Relaxed surfaces of TiCrO4 (Cmmm)

Miller indices refer to the conventional cell with roughly a = 6.3 Å, b = 6.4 Å, c = 3.0 Å. A slab's termination, or an adsorbate's site, needn't be the most stable one. Unless it was free, the lattice is the bulk crystal's, which may come from another functional.

A (331) slab (8 Cr, 32 O and 8 Ti atoms, net moment 16 μB), relaxed in r2SCAN:
48
Lattice="4.5305 0 0 0.0215 9.8575 0 0 0 24.3453" pbc="T T F"
O 1.776 1.699 6.579
O 3.135 3.968 7.108
O 4.044 8.921 7.24
O 1.161 5.834 7.368
Cr 2.45 2.605 7.663
Ti 0.126 7.202 7.765
O 3.627 1.712 8.553
Cr 2.271 5.032 8.716
O 1.339 3.266 8.753
O 3.258 6.653 8.784
Ti 4.403 9.758 8.811
O 1.049 8.217 8.984
O 3.635 4.236 9.973
O 3.215 9.213 10.043
O 0.981 0.921 10.087
O 1.355 5.841 10.186
Ti 0.012 2.554 10.323
Cr 2.282 7.528 10.263
O 3.203 1.915 11.42
Ti 4.508 5.243 11.35
O 3.621 6.9 11.444
Cr 2.21 0.244 11.48
O 0.94 3.489 11.581
O 1.387 8.442 11.612
O 3.144 4.517 12.733
O 3.59 9.469 12.764
O 1.306 1.186 12.925
Cr 2.299 2.857 12.865
O 0.909 6.059 12.901
Ti 0.023 7.716 12.995
Ti 4.497 0.547 14.022
Cr 2.248 5.431 14.082
O 3.176 7.117 14.159
O 3.528 2.18 14.258
O 1.316 3.746 14.303
O 0.896 8.723 14.373
O 3.482 4.742 15.361
Ti 0.127 3.201 15.534
O 1.273 6.306 15.561
Cr 2.26 7.927 15.63
O 3.192 9.693 15.592
O 0.882 1.39 15.793
Ti 4.405 5.757 16.58
Cr 2.059 0.496 16.683
O 3.369 7.125 16.977
O 0.486 4.038 17.105
O 1.395 8.991 17.237
O 2.733 1.403 17.766

A (010) slab (4 Cr, 16 O and 4 Ti atoms, net moment 8 μB), relaxed in r2SCAN:
24
Lattice="2.9182 0 0 0 6.3918 0 0 0 26.7743" pbc="T T F"
O 0 0 7.308
Cr 1.459 0 8.355
O 1.459 1.967 8.398
O 1.459 4.424 8.398
Ti 0 3.196 8.777
O 0 0 9.703
O 0 3.196 10.555
Ti 0 0 11.609
O 1.459 1.273 11.746
O 1.459 5.119 11.746
Cr 1.459 3.196 11.907
O 0 3.196 13.064
O 0 0 13.711
Cr 1.459 0 14.867
O 1.459 1.923 15.028
O 1.459 4.469 15.028
Ti 0 3.196 15.166
O 0 0 16.22
O 0 3.196 17.071
Ti 0 0 17.997
O 1.459 1.228 18.376
Cr 1.459 3.196 18.419
O 1.459 5.163 18.376
O 0 3.196 19.466

A (100) slab (4 Cr, 16 O and 4 Ti atoms, net moment 8 μB), relaxed in r2SCAN:
24
Lattice="2.9182 0 0 0 6.4222 0 0 0 26.8265" pbc="T T F"
O 1.459 0 7.268
Ti 0 0 8.342
O 0 2.009 8.548
O 0 4.413 8.548
Cr 1.459 3.211 8.817
O 1.459 0 9.834
O 1.459 3.211 10.567
Cr 1.459 0 11.593
O 0 1.241 11.751
O 0 5.181 11.751
Ti 0 3.211 11.967
O 1.459 3.211 13.133
O 1.459 0 13.693
Ti 0 0 14.86
O 0 1.97 15.075
O 0 4.453 15.075
Cr 1.459 3.211 15.233
O 1.459 0 16.259
O 1.459 3.211 16.992
Cr 1.459 0 18.009
O 0 1.202 18.278
O 0 5.22 18.278
Ti 0 3.211 18.485
O 1.459 3.211 19.559

A (221) slab (6 Cr, 24 O and 6 Ti atoms, net moment 12 μB), relaxed in r2SCAN with the first 14 atoms held:
36
Lattice="4.5305 0 0 0.0215 7.3884 0 0 0 24.9402" pbc="T T F"
O 3.635 4.01 10.433
O 1.411 5.472 10.929
Cr 2.276 7.152 11.143
O 3.12 1.444 11.358
O 0.895 2.906 11.854
Ti 4.53 4.611 12.038
O 3.635 6.315 12.222
O 1.389 0.388 12.718
Cr 2.254 2.069 12.933
O 3.12 3.749 13.147
O 0.895 5.211 13.643
Ti 4.53 6.916 13.827
O 3.613 1.232 14.011
O 1.389 2.694 14.508
O 2.571 3.245 6.701
O 1.207 1.019 7.244
Cr 2.139 2.241 7.822
O 0.995 5.726 8.165
O 3.544 1.646 8.573
Ti 0.156 7.194 8.591
O 1.362 3.148 9.035
Cr 2.206 4.909 9.378
O 3.187 6.531 9.454
O 0.915 0.631 10.006
Ti 4.429 2.289 10.416
Cr 2.189 4.337 14.657
O 3.175 5.986 14.97
O 0.909 0.097 15.491
O 3.518 3.476 15.718
Ti 0.013 1.746 15.795
O 1.276 5.037 16.256
Cr 2.449 6.654 16.494
O 3.12 0.791 16.706
Ti 4.41 4.276 17.055
O 0.551 2.586 17.358
O 3.3 5.644 17.707

A (101) slab (8 Cr, 32 O and 8 Ti atoms, net moment 16 μB), relaxed in r2SCAN:
48
Lattice="6.4222 0 0 0 7.0265 0 0 0 25.5915" pbc="T T F"
O 0 3.901 7.272
O 0 0.893 7.915
Ti 0 5.628 8.162
O 1.836 5.959 8.19
O 4.586 5.959 8.19
Cr 0 2.495 8.262
O 3.211 1.195 8.524
Cr 3.211 6.43 9.192
O 1.237 2.871 9.44
O 5.186 2.871 9.44
Ti 3.211 2.629 9.509
O 0 5.311 9.934
O 3.211 4.588 10.127
O 1.944 0.001 10.683
O 4.478 0.001 10.683
Cr 0 3.526 10.917
Ti 0 7.025 11.012
O 3.211 2.34 11.298
O 0 1.751 11.606
Ti 3.211 4.19 11.918
Cr 3.211 0.585 12.035
O 1.253 4.156 12.161
O 5.17 4.156 12.161
O 0 6.48 12.722
O 3.211 5.878 12.87
O 1.958 1.175 13.431
O 4.464 1.175 13.431
Cr 0 4.746 13.557
Ti 0 1.142 13.673
O 3.211 3.58 13.986
O 0 2.991 14.293
Ti 3.211 5.333 14.58
Cr 3.211 1.806 14.675
O 1.267 5.33 14.909
O 5.156 5.33 14.909
O 0 0.743 15.465
O 3.211 0.02 15.658
Ti 0 2.702 16.083
O 1.974 2.461 16.152
O 4.448 2.461 16.152
Cr 0 5.928 16.4
O 0 4.136 17.067
Cr 3.211 2.836 17.33
O 1.375 6.399 17.402
O 5.047 6.399 17.402
Ti 3.211 6.729 17.429
O 3.211 4.438 17.677
O 3.211 1.43 18.32

A (001) slab (8 Cr, 32 O and 8 Ti atoms, net moment 16 μB), relaxed in r2SCAN:
48
Lattice="4.5305 0 0 0.043 9.0608 0 0 0 26.373" pbc="T T F"
O 3.42 1.13 7.178
O 1.132 3.401 7.178
Cr 2.276 2.265 7.698
O 1.366 5.839 8.739
O 3.229 7.752 8.739
Ti 4.23 0.063 8.827
Ti 0.322 4.467 8.827
O 1.376 1.363 8.858
O 3.176 3.167 8.858
O 3.678 5.381 10.145
Cr 2.297 6.796 10.117
O 0.917 8.21 10.145
O 3.602 0.915 10.295
O 0.949 3.616 10.295
Cr 2.276 2.265 10.447
Ti 4.485 4.688 11.719
O 1.403 5.952 11.65
O 3.192 7.639 11.65
Ti 0.11 8.903 11.719
O 1.402 1.395 11.793
O 3.15 3.135 11.793
Cr 2.297 6.796 13.121
O 3.631 0.886 13.175
O 0.921 3.644 13.175
O 3.652 5.416 13.198
O 0.943 8.175 13.198
Cr 2.276 2.265 13.252
O 1.423 5.926 14.58
O 3.172 7.666 14.58
Ti 4.464 0.158 14.654
O 1.381 1.421 14.723
O 3.171 3.109 14.723
Ti 0.088 4.373 14.654
Cr 2.297 6.796 15.926
O 3.624 5.445 16.078
O 0.971 8.146 16.078
O 3.657 0.85 16.228
O 0.895 3.68 16.228
Cr 2.276 2.265 16.256
Ti 4.251 4.594 17.546
O 1.398 5.893 17.515
O 3.197 7.698 17.515
Ti 0.344 8.998 17.546
O 1.344 1.309 17.634
O 3.208 3.221 17.634
Cr 2.297 6.796 18.675
O 3.441 5.66 19.195
O 1.154 7.931 19.195
